Relaxed point defects in Ba2Pd6Sb (C2/m)

Each is one defect in a periodic cell, named by the atoms that it adds and removes. Nearby atoms may have rearranged, and its site needn't be the most stable one. Unless it was free, the lattice is the bulk crystal's, which may come from another functional.

One interstitial H atom (Ba2HPd6Sb), relaxed in r2SCAN with the lattice free:
10
Lattice="0 5.9794 0 5.1979 -8.9691 -0.0161 1.6857 0 -6.3446" pbc="T T T"
Ba 5.216 -5.985 -5.252
H 3.413 -2.995 -4.733
Pd 2.644 -1.427 -4.274
Pd 2.644 1.416 -4.274
Pd 5.189 -2.995 -4.243
Pd 4.206 -4.535 -2.031
Pd 4.206 -1.454 -2.031
Pd 1.762 -0.005 -2.045
Ba 1.67 2.984 -1.23
Sb 5.188 -2.995 -0.06
